Relaxed structures: Im-3m Nb(110) on I41/a SrZnF4(101)

9 cells of Nb(110) on 2 of SrZnF4(101), with [1-13] along [010]; the film is strained by +2.3% and −1.9% in the plane and +0.0% along its normal. The learned potential PET-MAD placed the film on the substrate, for up to three pairs of terminations. DFT then relaxed up to 6 Å on each side of the interface, with the rest of the substrate held and the rest of the film rigid, and the same atoms of each slab alone.

The interface (64 F, 45 Nb, 16 Sr and 16 Zn atoms), relaxed in r2SCAN+rVV10:
141
Lattice="5.4266 0 0 0 12.7616 0 0 0 43.2" pbc="T T F"
F 4.399 0.715 6.624
F 1.685 7.096 6.624
Zn 5.367 2.124 7.4
F 1.277 3.637 7.386
Zn 2.653 8.505 7.4
F 3.99 10.018 7.386
F 4.203 3.663 7.626
F 1.49 10.044 7.626
Sr 0.178 5.718 7.998
Sr 2.891 12.099 7.998
F 1.435 1.212 8.261
F 4.148 7.593 8.261
F 4.235 1.173 9.268
F 1.522 7.554 9.268
Sr 2.667 3.136 9.355
Sr 5.38 9.517 9.355
F 3.732 5.376 9.79
F 1.019 11.756 9.79
F 0.99 4.763 10.142
F 3.703 11.144 10.142
Zn 0.089 0.459 10.561
Zn 2.802 6.84 10.561
F 1.324 1.881 10.984
F 4.038 8.261 10.984
F 4.05 3.1 11.405
F 1.337 9.481 11.405
Zn 0 4.379 11.764
Zn 2.713 10.76 11.764
F 4.517 0.285 12.199
F 1.803 6.666 12.199
F 4.517 5.867 12.574
F 1.803 12.248 12.574
Sr 2.713 1.766 12.992
F 1.366 3.859 13.014
Sr 0 8.146 12.992
F 4.079 10.239 13.014
F 4.061 3.44 14.198
Sr 2.713 5.533 14.22
F 1.348 9.821 14.198
Sr 0 11.914 14.22
F 0.91 1.431 14.638
F 3.623 7.812 14.638
F 3.623 0.633 15.014
F 0.91 7.013 15.014
Zn 0 2.919 15.448
Zn 2.713 9.3 15.448
F 1.366 4.214 15.845
F 4.079 10.595 15.845
F 4.061 5.393 16.279
F 1.348 11.773 16.279
Zn 2.713 0.306 16.676
Zn 0 6.687 16.676
F 4.517 2.593 17.11
F 1.803 8.974 17.11
F 1.803 1.794 17.486
F 4.517 8.175 17.486
Sr 2.713 4.073 17.904
F 1.366 6.166 17.926
Sr 0 10.454 17.904
F 4.079 12.547 17.926
Sr 0 1.46 19.132
F 4.061 5.747 19.11
Sr 2.713 7.84 19.132
F 1.348 12.128 19.11
F 0.91 3.739 19.55
F 3.623 10.12 19.55
F 3.623 2.94 19.925
F 0.91 9.321 19.925
Zn 2.78 11.676 20.269
Zn 0.008 5.227 20.37
F 4.092 0.209 20.787
F 1.375 6.544 20.804
F 1.466 1.224 21.074
F 4.092 7.613 21.122
Zn 2.858 2.391 21.648
Zn 0.085 8.819 21.591
F 1.881 11.218 21.891
F 4.838 5.075 22.233
F 4.708 10.45 22.23
F 2.059 4.041 22.313
F 4.421 2.18 22.725
Sr 2.808 6.314 22.83
Sr 0.144 12.709 22.761
F 1.45 8.383 22.906
F 1.657 1.613 23.742
F 4.273 8.079 23.714
Sr 2.901 10.158 23.751
Sr 0.379 3.644 24.041
F 3.612 12.428 24.087
F 1.121 11.526 24.774
F 2.063 5.208 24.932
Zn 2.35 0.54 25.343
Zn 0.017 8.115 25.313
F 4.537 5.018 25.847
F 4.729 2.393 25.939
F 2.555 9.595 26.04
Nb 2.416 5.247 27.132
Nb 1.134 10.918 27.272
Nb 0.521 1.016 27.415
Nb 2.907 2.357 27.439
Nb 1.84 7.971 27.428
Nb 0.051 3.823 27.481
Nb 4.873 6.616 27.457
Nb 4.293 9.469 27.47
Nb 3.611 12.298 27.619
Nb 2.115 0.24 29.71
Nb 4.527 1.694 29.709
Nb 1.561 3.112 29.721
Nb 3.965 4.526 29.692
Nb 0.966 5.922 29.692
Nb 3.396 7.301 29.705
Nb 0.369 8.727 29.713
Nb 2.745 10.149 29.701
Nb 5.175 11.565 29.726
Nb 0.668 0.947 32.025
Nb 3.08 2.365 32.025
Nb 0.065 3.783 32.025
Nb 2.477 5.201 32.025
Nb 4.888 6.619 32.025
Nb 1.874 8.037 32.025
Nb 4.285 9.455 32.025
Nb 1.271 10.873 32.025
Nb 3.683 12.291 32.025
Nb 2.171 0.237 34.37
Nb 4.583 1.655 34.37
Nb 1.568 3.073 34.37
Nb 3.98 4.49 34.37
Nb 0.965 5.908 34.37
Nb 3.377 7.326 34.37
Nb 0.362 8.744 34.37
Nb 2.774 10.162 34.37
Nb 5.186 11.58 34.37
Nb 0.658 0.95 36.594
Nb 3.07 2.368 36.594
Nb 0.056 3.785 36.594
Nb 2.467 5.204 36.594
Nb 4.879 6.621 36.594
Nb 1.865 8.039 36.594
Nb 4.276 9.457 36.594
Nb 1.262 10.875 36.594
Nb 3.673 12.293 36.594

The slab of I41/a SrZnF4(101) alone (64 F, 16 Sr and 16 Zn atoms), relaxed in r2SCAN+rVV10:
96
Lattice="5.4266 0 0 0 12.7616 0 0 0 32" pbc="T T F"
F 4.399 0.715 6.559
F 1.685 7.096 6.559
Zn 5.367 2.124 7.335
F 1.277 3.637 7.321
Zn 2.653 8.505 7.335
F 3.99 10.018 7.321
F 4.203 3.663 7.561
F 1.49 10.044 7.561
Sr 0.178 5.718 7.933
Sr 2.891 12.099 7.933
F 1.435 1.212 8.196
F 4.148 7.593 8.196
F 4.235 1.173 9.203
F 1.522 7.554 9.203
Sr 2.667 3.136 9.289
Sr 5.38 9.517 9.289
F 3.732 5.376 9.725
F 1.019 11.756 9.725
F 0.99 4.763 10.076
F 3.703 11.144 10.076
Zn 0.089 0.459 10.496
Zn 2.802 6.84 10.496
F 1.324 1.881 10.919
F 4.038 8.261 10.919
F 4.05 3.1 11.339
F 1.337 9.481 11.339
Zn 0 4.379 11.699
Zn 2.713 10.76 11.699
F 4.517 0.285 12.133
F 1.803 6.666 12.133
F 4.517 5.867 12.508
F 1.803 12.248 12.508
Sr 2.713 1.766 12.927
F 1.366 3.859 12.949
Sr 0 8.146 12.927
F 4.079 10.239 12.949
F 4.061 3.44 14.133
F 1.348 9.821 14.133
Sr 2.713 5.533 14.155
Sr 0 11.914 14.155
F 0.91 1.431 14.573
F 3.623 7.812 14.573
F 3.623 0.633 14.948
F 0.91 7.013 14.948
Zn 0 2.919 15.383
Zn 2.713 9.3 15.383
F 1.366 4.214 15.78
F 4.079 10.595 15.78
F 4.061 5.393 16.213
F 1.348 11.773 16.213
Zn 2.713 0.306 16.61
Zn 0 6.687 16.61
F 4.517 2.593 17.045
F 1.803 8.974 17.045
F 1.803 1.794 17.42
F 4.517 8.175 17.42
Sr 2.713 4.073 17.838
Sr 0 10.454 17.838
F 1.366 6.166 17.86
F 4.079 12.547 17.86
F 4.061 5.747 19.044
F 1.348 12.128 19.044
Sr 0 1.46 19.066
Sr 2.713 7.84 19.066
F 0.91 3.739 19.485
F 3.623 10.12 19.485
F 3.623 2.94 19.86
F 0.91 9.321 19.86
Zn 5.42 5.219 20.31
Zn 2.706 11.6 20.31
F 4.07 0.133 20.661
F 1.357 6.514 20.661
F 1.381 1.344 21.085
F 4.094 7.725 21.085
Zn 2.61 2.778 21.483
Zn 5.324 9.159 21.483
F 4.402 4.834 21.919
F 1.689 11.215 21.919
F 1.663 4.23 22.267
F 4.376 10.611 22.267
Sr 0.017 0.095 22.701
Sr 2.731 6.476 22.701
F 3.875 2.059 22.791
F 1.161 8.44 22.791
F 1.243 2.014 23.805
F 3.957 8.395 23.805
Sr 5.221 3.886 24.062
Sr 2.508 10.267 24.062
F 1.198 5.949 24.433
F 3.912 12.329 24.433
Zn 2.736 1.094 24.649
Zn 0.022 7.475 24.649
F 4.125 5.967 24.663
F 1.411 12.348 24.663
F 3.71 2.495 25.426
F 0.997 8.876 25.426

The strained slab of Im-3m Nb(110) alone (45 Nb atoms), relaxed in r2SCAN+rVV10:
45
Lattice="5.4266 0 0 0 12.7616 0 0 0 22.4" pbc="T T F"
Nb 0.716 0.936 6.634
Nb 3.128 2.354 6.634
Nb 0.113 3.772 6.634
Nb 2.525 5.19 6.634
Nb 4.937 6.608 6.634
Nb 1.922 8.026 6.634
Nb 4.334 9.444 6.634
Nb 1.319 10.862 6.634
Nb 3.731 12.28 6.634
Nb 2.225 0.223 8.857
Nb 4.636 1.641 8.857
Nb 1.622 3.059 8.857
Nb 4.034 4.477 8.857
Nb 1.019 5.895 8.857
Nb 3.431 7.313 8.857
Nb 0.416 8.731 8.857
Nb 2.828 10.149 8.857
Nb 5.239 11.567 8.857
Nb 0.718 0.929 11.197
Nb 3.13 2.347 11.197
Nb 0.115 3.765 11.197
Nb 2.527 5.183 11.197
Nb 4.939 6.601 11.197
Nb 1.924 8.019 11.197
Nb 4.336 9.437 11.197
Nb 1.321 10.855 11.197
Nb 3.733 12.273 11.197
Nb 2.221 0.218 13.542
Nb 4.633 1.636 13.542
Nb 1.619 3.054 13.542
Nb 4.03 4.472 13.542
Nb 1.016 5.89 13.542
Nb 3.427 7.308 13.542
Nb 0.412 8.726 13.542
Nb 2.824 10.144 13.542
Nb 5.236 11.562 13.542
Nb 0.709 0.931 15.766
Nb 3.12 2.349 15.766
Nb 0.106 3.767 15.766
Nb 2.518 5.185 15.766
Nb 4.929 6.603 15.766
Nb 1.915 8.021 15.766
Nb 4.326 9.439 15.766
Nb 1.312 10.857 15.766
Nb 3.723 12.275 15.766
